Relaxed structures: R-3m Sb(01-15) on P3221 CaIr2P2(10-10)

3 cells of Sb(01-15) on 2 of CaIr2P2(10-10), with [31-4-1] along [1-21-3]; the film is strained by +1.5% and −3.6% in the plane and +0.8% along its normal. The learned potential PET-MAD placed the film on the substrate, for up to three pairs of terminations. DFT then relaxed up to 6 Å on each side of the interface, with the rest of the substrate held and the rest of the film rigid, and the same atoms of each slab alone.

The interface (Ca24Ir48P48Sb36), relaxed in r2SCAN+rVV10:
156
Lattice="6.5896 7.0403 0 -6.5896 7.0403 0 0 0 48" pbc="T T F"
Ir -4.61 5.866 7.122
Ir 1.979 5.866 7.122
Ca -1.956 6.989 7.781
Ca 4.633 6.989 7.781
P -3.414 4.248 7.945
P 3.176 4.248 7.945
P -4.722 7.423 8.581
P 1.867 7.423 8.581
P -1.337 2.691 9.078
P -1.337 9.731 9.078
Ir -3.658 9.378 9.186
Ir 2.931 9.378 9.186
Ca 0.815 4.678 9.754
Ca 0.815 11.718 9.754
Ir 0.173 1.178 9.909
Ir 0.173 8.218 9.909
Ir -2.268 4.68 9.969
Ir 4.322 4.68 9.969
P -1.351 6.736 10.572
P 5.239 6.736 10.572
Ir -3.684 7.038 10.719
Ir 2.905 7.038 10.719
P 1.852 2.025 11.214
P 1.852 9.066 11.214
P -3.658 4.987 11.829
P 2.931 4.987 11.829
Ca -1.91 2.366 12.064
Ca -1.91 9.406 12.064
Ir -1.699 5.867 12.661
Ir 4.89 5.867 12.661
Ir 1.596 3.52 12.841
Ir 1.596 10.56 12.841
Ca -5.285 7.04 13.344
Ca 1.305 7.04 13.344
P -0.36 4.392 13.665
P -0.36 11.432 13.665
P -1.499 7.342 14.323
P 5.09 7.342 14.323
Ir -0.448 2.347 14.828
Ir -0.448 9.387 14.828
P 1.859 2.648 14.947
P 1.859 9.689 14.947
Ca -2.61 4.694 15.604
Ir 0.897 4.694 15.604
Ca 3.98 4.694 15.604
Ir -3.191 8.214 15.604
Ir 3.398 8.214 15.604
Ir 0.897 11.734 15.604
P -4.73 6.739 16.262
P 1.859 6.739 16.262
Ir -0.448 7.04 16.381
Ir 6.141 7.04 16.381
P -1.499 2.045 16.886
P -1.499 9.086 16.886
P -0.36 4.995 17.543
P -0.36 12.036 17.543
Ca 1.305 2.347 17.864
Ca 1.305 9.387 17.864
Ir -4.994 5.867 18.368
Ir 1.596 5.867 18.368
Ir -1.699 3.52 18.547
Ir -1.699 10.561 18.547
Ca -1.99 7.04 19.051
Ca 4.6 7.04 19.051
P -3.655 4.392 19.372
P 2.935 4.392 19.372
P -4.794 7.342 20.03
P 1.796 7.342 20.03
Ir -3.743 9.387 20.535
Ir 2.846 9.387 20.535
P -1.435 2.648 20.653
P -1.435 9.689 20.653
Ir 0.104 1.173 21.311
Ir -2.398 4.694 21.311
Ca 0.685 4.694 21.311
Ir 4.191 4.694 21.311
Ir 0.104 8.214 21.311
Ca 0.685 11.734 21.311
P -1.435 6.739 21.969
P 5.154 6.739 21.969
Ir -3.743 7.04 22.088
Ir 2.846 7.04 22.088
P 1.796 2.045 22.592
P 1.796 9.085 22.592
P -3.655 4.995 23.25
P 2.935 4.995 23.25
Ca -1.99 2.347 23.571
Ca -1.99 9.387 23.571
Ir -1.699 5.867 24.075
Ir 4.89 5.867 24.075
Ir 1.598 10.557 24.244
Ir 1.589 3.526 24.255
Ca -5.293 7.039 24.762
Ca 1.313 7.007 24.784
P -0.36 4.393 25.087
P -0.359 11.416 25.071
P 5.07 7.346 25.714
P -1.488 7.321 25.776
Ir -0.46 2.341 26.23
Ir -0.443 9.372 26.262
P 1.888 9.654 26.318
P 1.856 2.656 26.365
Ir 3.38 8.146 27.049
Ir -3.175 8.223 27.025
Ir 0.975 11.719 26.976
Ca -2.532 4.684 27.078
Ir 0.892 4.687 27.079
Ca 4.05 4.717 27.076
P -4.717 6.715 27.665
Ir 6.176 7.016 27.703
P 1.818 6.69 27.753
Ir -0.475 7.055 27.915
P -1.461 1.92 28.314
P -1.505 9.122 28.337
P -0.164 12.114 28.988
P -0.339 4.864 29.065
Ca 1.348 9.53 29.12
Ca 1.502 2.468 29.296
Ir -1.566 10.628 29.986
Ir -1.405 3.173 30.091
Sb -5.044 6.435 30.505
Sb 3.779 5.906 30.629
Sb -0.468 6.866 30.799
Sb -0.84 0.915 31.391
Sb -2.777 8.616 31.409
Sb 1.827 8.282 31.814
Sb -2.639 3.834 32.424
Sb -0.421 10.554 32.509
Sb 1.623 3.642 32.714
Sb -4.934 5.445 33.253
Sb 3.836 5.276 33.468
Sb -0.513 5.47 33.502
Sb 6.064 7.557 34.385
Sb -2.666 7.668 34.417
Sb 1.738 7.563 34.531
Sb 3.952 9.441 35.005
Sb 1.628 2.279 35.215
Sb -0.52 9.389 35.251
Sb -0.498 4.468 36.545
Sb 3.895 4.468 36.545
Sb 1.698 11.508 36.545
Sb -2.697 6.205 37.337
Sb 1.696 6.205 37.337
Sb -0.5 13.245 37.337
Sb -4.893 8.473 38.376
Sb -0.5 8.473 38.376
Sb 3.893 8.473 38.376
Sb -0.501 3.169 39.104
Sb -2.698 10.21 39.104
Sb 1.695 10.21 39.104
Sb -2.699 5.495 40.232
Sb 1.694 5.495 40.232
Sb -0.502 12.535 40.232
Sb -4.897 7.248 40.949
Sb -0.504 7.248 40.949
Sb 3.889 7.248 40.949

The strained slab of R-3m Sb(01-15) alone (Sb36), relaxed in r2SCAN+rVV10:
36
Lattice="6.5896 7.0403 0 -6.5896 7.0403 0 0 0 24" pbc="T T F"
Sb -4.826 6.466 6.921
Sb -0.432 6.467 6.921
Sb 3.961 6.466 6.92
Sb -0.433 1.169 7.66
Sb -2.63 8.209 7.661
Sb 1.765 8.209 7.661
Sb -2.629 3.541 8.685
Sb 1.764 3.541 8.685
Sb -0.432 10.581 8.685
Sb -4.825 5.24 9.491
Sb -0.433 5.24 9.491
Sb 3.96 5.239 9.49
Sb -2.628 7.491 10.491
Sb 1.765 7.491 10.49
Sb 6.157 7.491 10.49
Sb 1.764 2.224 11.215
Sb -0.432 9.265 11.215
Sb 3.96 9.265 11.215
Sb -0.428 4.372 12.701
Sb 3.965 4.372 12.701
Sb 1.768 11.412 12.701
Sb -2.627 6.109 13.493
Sb 1.766 6.109 13.493
Sb -0.43 13.149 13.493
Sb -4.823 8.377 14.533
Sb -0.43 8.377 14.533
Sb 3.963 8.377 14.533
Sb -0.431 3.074 15.261
Sb -2.628 10.114 15.261
Sb 1.765 10.114 15.261
Sb -2.629 5.399 16.388
Sb 1.764 5.399 16.388
Sb -0.432 12.439 16.388
Sb -4.827 7.152 17.106
Sb -0.434 7.152 17.106
Sb 3.959 7.152 17.106
